Relaxed structures: Fm-3m Cu(100) on P63mc ZnS(10-10)

15 cells of Cu(100) on 2 of ZnS(10-10), with [011] along [1-210]; the film is strained by +0.3% and −1.5% in the plane and +0.9% along its normal. The learned potential PET-MAD placed the film on the substrate, for up to three pairs of terminations. DFT then relaxed up to 6 Å on each side of the interface, with the rest of the substrate held and the rest of the film rigid, and the same atoms of each slab alone.

The interface (Cu105S48Zn48), relaxed in r2SCAN+rVV10:
201
Lattice="7.5918 0 0 0 12.425 0 0 0 44.8" pbc="T T F"
S 3.791 0.62 6.952
S 7.587 0.62 6.952
Zn -0.001 2.664 7.632
Zn 3.795 2.664 7.632
Zn 1.893 12.233 8.013
Zn 5.689 12.233 8.013
S 1.896 9.954 8.084
S 5.692 9.954 8.084
S 1.896 3.836 8.178
S 5.692 3.836 8.178
Zn 1.893 6.008 8.757
Zn 5.689 6.008 8.757
Zn 3.795 9.543 9.227
Zn 7.59 9.543 9.227
S 3.792 7.029 9.335
S 7.588 7.029 9.335
S 1.897 0.694 10.33
S 5.693 0.694 10.33
Zn 1.897 2.979 10.463
Zn 5.693 2.979 10.463
S 3.795 3.869 11.473
S 7.591 3.869 11.473
Zn 0 6.196 11.544
Zn 3.796 6.196 11.544
S 0 10.081 11.506
S 3.795 10.081 11.506
Zn 3.795 12.41 11.482
Zn 7.591 12.41 11.482
S 1.898 6.989 12.586
S 5.694 6.989 12.586
Zn 1.898 9.319 12.586
Zn 5.694 9.319 12.586
S 0 0.776 13.682
S 3.796 0.776 13.682
Zn 0 3.107 13.682
Zn 3.796 3.107 13.682
S 1.898 3.886 14.778
S 5.694 3.886 14.778
Zn 1.898 6.209 14.778
Zn 5.694 6.209 14.778
S 1.898 10.098 14.778
S 5.694 10.098 14.778
Zn 1.898 12.422 14.778
Zn 5.694 12.422 14.778
S 0 6.989 15.874
S 3.796 6.989 15.874
Zn 0 9.319 15.874
Zn 3.796 9.319 15.874
S 1.898 0.776 16.969
S 5.694 0.776 16.969
Zn 1.898 3.107 16.969
Zn 5.694 3.107 16.969
S 0 3.886 18.065
S 3.796 3.886 18.065
Zn 0 6.209 18.065
Zn 3.796 6.209 18.065
S 0 10.098 18.065
S 3.796 10.098 18.065
Zn 0 12.422 18.065
Zn 3.796 12.422 18.065
S 1.898 6.989 19.161
S 5.694 6.989 19.161
Zn 1.898 9.319 19.161
Zn 5.694 9.319 19.161
S 0 0.776 20.257
S 3.796 0.776 20.257
Zn 0 3.107 20.257
Zn 3.796 3.107 20.257
Zn 1.897 6.136 21.291
Zn 5.693 6.149 21.31
S 5.693 10.149 21.297
S 1.898 10.17 21.272
Zn 5.694 0.069 21.431
S 1.898 3.839 21.399
S 5.694 3.846 21.431
Zn 1.898 0.089 21.462
Zn 0.018 9.3 22.248
Zn 3.777 9.301 22.25
S 0.015 6.984 22.324
S 3.779 6.985 22.324
Zn 1.897 3.077 23.628
S 1.899 0.778 23.703
S 5.694 0.803 23.672
Zn 5.693 3.116 23.692
S 0.027 10.215 24.361
S 3.766 10.215 24.363
Zn 0.011 6.137 24.452
Zn 3.78 6.136 24.452
S 0.036 3.875 24.805
S 3.758 3.875 24.805
Zn 3.842 0.12 24.998
Zn 7.548 0.12 24.993
Zn 5.694 9.469 25.303
S 5.691 7.074 25.388
Zn 1.896 9.578 25.524
S 1.896 7.078 25.583
Cu 5.677 0.923 27.112
Cu 0.585 3.507 27.076
Cu 3.2 3.504 27.075
Cu 0.6 1.009 27.214
Cu 3.165 1.006 27.212
Cu 5.688 3.449 27.213
Cu 0.603 11.001 27.223
Cu 3.18 10.998 27.225
Cu 5.686 5.939 27.34
Cu 0.632 6.005 27.304
Cu 3.147 6.002 27.305
Cu 5.687 10.916 27.329
Cu 5.685 8.417 27.438
Cu 0.617 8.505 27.398
Cu 3.161 8.501 27.399
Cu 1.887 2.285 28.918
Cu 4.424 2.247 28.965
Cu 6.941 2.248 28.967
Cu 1.89 4.694 28.983
Cu 4.404 4.706 29.004
Cu 6.968 4.707 29.004
Cu 1.887 12.231 29.024
Cu 4.418 12.21 29.032
Cu 6.948 12.21 29.032
Cu 1.889 7.21 29.133
Cu 4.396 7.191 29.129
Cu 6.974 7.191 29.129
Cu 4.414 9.72 29.089
Cu 6.957 9.721 29.089
Cu 1.89 9.777 29.055
Cu 0.628 1.036 30.805
Cu 3.147 1.035 30.805
Cu 5.683 1.024 30.811
Cu 0.623 3.478 30.815
Cu 3.155 3.478 30.815
Cu 5.684 3.484 30.82
Cu 5.685 5.947 30.849
Cu 0.623 10.978 30.837
Cu 3.154 10.977 30.837
Cu 5.684 10.968 30.84
Cu 0.631 5.943 30.857
Cu 3.146 5.943 30.857
Cu 0.632 8.476 30.859
Cu 3.146 8.476 30.859
Cu 5.685 8.456 30.858
Cu 1.889 2.252 32.628
Cu 4.419 2.252 32.628
Cu 6.95 2.252 32.628
Cu 1.889 4.737 32.628
Cu 4.419 4.737 32.628
Cu 6.95 4.737 32.628
Cu 1.889 7.222 32.628
Cu 4.419 7.222 32.628
Cu 6.95 7.222 32.628
Cu 1.889 9.707 32.628
Cu 4.419 9.707 32.628
Cu 6.95 9.707 32.628
Cu 1.889 12.192 32.628
Cu 4.419 12.192 32.628
Cu 6.95 12.192 32.628
Cu 0.624 1.01 34.398
Cu 3.155 1.01 34.398
Cu 5.685 1.01 34.398
Cu 0.624 3.495 34.398
Cu 3.155 3.495 34.398
Cu 5.685 3.495 34.398
Cu 0.624 5.98 34.398
Cu 3.155 5.98 34.398
Cu 5.685 5.98 34.398
Cu 0.624 8.465 34.398
Cu 3.155 8.465 34.398
Cu 5.685 8.465 34.398
Cu 0.624 10.95 34.398
Cu 3.155 10.95 34.398
Cu 5.685 10.95 34.398
Cu 1.888 2.25 36.189
Cu 4.419 2.25 36.189
Cu 6.949 2.25 36.189
Cu 1.888 4.735 36.189
Cu 4.419 4.735 36.189
Cu 6.949 4.735 36.189
Cu 1.888 7.22 36.189
Cu 4.419 7.22 36.189
Cu 6.949 7.22 36.189
Cu 1.888 9.705 36.189
Cu 4.419 9.705 36.189
Cu 6.949 9.705 36.189
Cu 1.888 12.19 36.189
Cu 4.419 12.19 36.189
Cu 6.949 12.19 36.189
Cu 0.624 1.008 37.923
Cu 3.154 1.008 37.923
Cu 5.685 1.008 37.923
Cu 0.624 3.493 37.923
Cu 3.154 3.493 37.923
Cu 5.685 3.493 37.923
Cu 0.624 5.978 37.923
Cu 3.154 5.978 37.923
Cu 5.685 5.978 37.923
Cu 0.624 8.463 37.923
Cu 3.154 8.463 37.923
Cu 5.685 8.463 37.923
Cu 0.624 10.948 37.923
Cu 3.154 10.948 37.923
Cu 5.685 10.948 37.923

The strained slab of Fm-3m Cu(100) alone (Cu105), relaxed in r2SCAN+rVV10:
105
Lattice="7.5918 0 0 0 12.425 0 0 0 24" pbc="T T F"
Cu 0.624 1 6.672
Cu 3.155 0.999 6.672
Cu 5.685 0.997 6.672
Cu 0.625 3.485 6.672
Cu 3.156 3.483 6.671
Cu 5.686 3.483 6.672
Cu 0.617 5.971 6.672
Cu 3.148 5.969 6.672
Cu 5.679 5.967 6.672
Cu 0.625 8.456 6.672
Cu 3.155 8.453 6.672
Cu 5.686 8.452 6.672
Cu 0.619 10.94 6.672
Cu 3.15 10.938 6.672
Cu 5.681 10.937 6.672
Cu 1.889 2.242 8.414
Cu 4.42 2.241 8.414
Cu 6.95 2.241 8.414
Cu 1.887 4.727 8.413
Cu 4.418 4.726 8.414
Cu 6.948 4.726 8.414
Cu 1.886 7.212 8.415
Cu 4.417 7.211 8.414
Cu 6.947 7.211 8.414
Cu 1.887 9.697 8.415
Cu 4.418 9.696 8.414
Cu 6.948 9.696 8.414
Cu 1.888 12.182 8.413
Cu 4.418 12.181 8.414
Cu 6.948 12.181 8.414
Cu 0.623 0.999 10.211
Cu 3.153 0.999 10.212
Cu 5.684 0.999 10.212
Cu 0.623 3.484 10.211
Cu 3.153 3.484 10.211
Cu 5.684 3.483 10.211
Cu 0.621 5.969 10.212
Cu 3.152 5.969 10.212
Cu 5.683 5.969 10.212
Cu 0.622 8.454 10.212
Cu 3.152 8.454 10.212
Cu 5.683 8.454 10.212
Cu 0.622 10.939 10.212
Cu 3.153 10.939 10.212
Cu 5.684 10.939 10.212
Cu 1.888 2.241 12.001
Cu 4.418 2.241 12.001
Cu 6.949 2.241 12.001
Cu 1.888 4.726 12.001
Cu 4.418 4.726 12.001
Cu 6.949 4.726 12.001
Cu 1.888 7.211 12.001
Cu 4.418 7.211 12.001
Cu 6.949 7.211 12.001
Cu 1.888 9.697 12.001
Cu 4.418 9.697 12.001
Cu 6.949 9.697 12.001
Cu 1.888 12.181 12.001
Cu 4.418 12.181 12.001
Cu 6.949 12.181 12.001
Cu 0.623 1 13.771
Cu 3.154 1 13.771
Cu 5.684 1 13.771
Cu 0.623 3.485 13.771
Cu 3.154 3.485 13.771
Cu 5.684 3.485 13.771
Cu 0.623 5.97 13.771
Cu 3.154 5.97 13.771
Cu 5.684 5.97 13.771
Cu 0.623 8.455 13.771
Cu 3.154 8.455 13.771
Cu 5.684 8.455 13.771
Cu 0.623 10.94 13.771
Cu 3.154 10.94 13.771
Cu 5.684 10.94 13.771
Cu 1.887 2.24 15.562
Cu 4.418 2.24 15.562
Cu 6.948 2.24 15.562
Cu 1.887 4.725 15.562
Cu 4.418 4.725 15.562
Cu 6.948 4.725 15.562
Cu 1.887 7.21 15.562
Cu 4.418 7.21 15.562
Cu 6.948 7.21 15.562
Cu 1.887 9.695 15.562
Cu 4.418 9.695 15.562
Cu 6.948 9.695 15.562
Cu 1.887 12.18 15.562
Cu 4.418 12.18 15.562
Cu 6.948 12.18 15.562
Cu 0.623 0.998 17.296
Cu 3.153 0.998 17.296
Cu 5.684 0.998 17.296
Cu 0.623 3.483 17.296
Cu 3.153 3.483 17.296
Cu 5.684 3.483 17.296
Cu 0.623 5.968 17.296
Cu 3.153 5.968 17.296
Cu 5.684 5.968 17.296
Cu 0.623 8.453 17.296
Cu 3.153 8.453 17.296
Cu 5.684 8.453 17.296
Cu 0.623 10.938 17.296
Cu 3.153 10.938 17.296
Cu 5.684 10.938 17.296
